Relaxed point defects in HgBa2CuO4 (P4/mmm)

Each is one defect in a periodic cell, named by the atoms that it adds and removes. Nearby atoms may have rearranged, and its site needn't be the most stable one. Unless it was free, the lattice is the bulk crystal's, which may come from another functional.

One interstitial O atom (Ba4Cu2Hg2O9, net moment 0.1 μB), relaxed in r2SCAN with the lattice free:
17
Lattice="-3.803 3.803 0 3.803 0 9.6281 15.2119 0 19.2561" pbc="T T T"
Cu -0.001 3.796 4.805
Ba 1.901 1.895 6.781
O -0.001 3.796 7.608
O 5.704 1.895 9.619
Hg 3.802 3.796 9.619
O 3.802 3.796 11.63
Ba 5.704 1.895 12.306
O 7.605 1.895 14.433
O 5.704 3.796 14.433
Cu 7.605 3.796 14.433
Ba 9.507 1.895 16.56
O 7.605 3.796 17.236
Hg 11.408 3.796 19.247
O 11.408 3.796 21.258
Ba 13.31 1.895 22.086
O 15.211 1.895 24.061
O 13.31 3.796 24.061
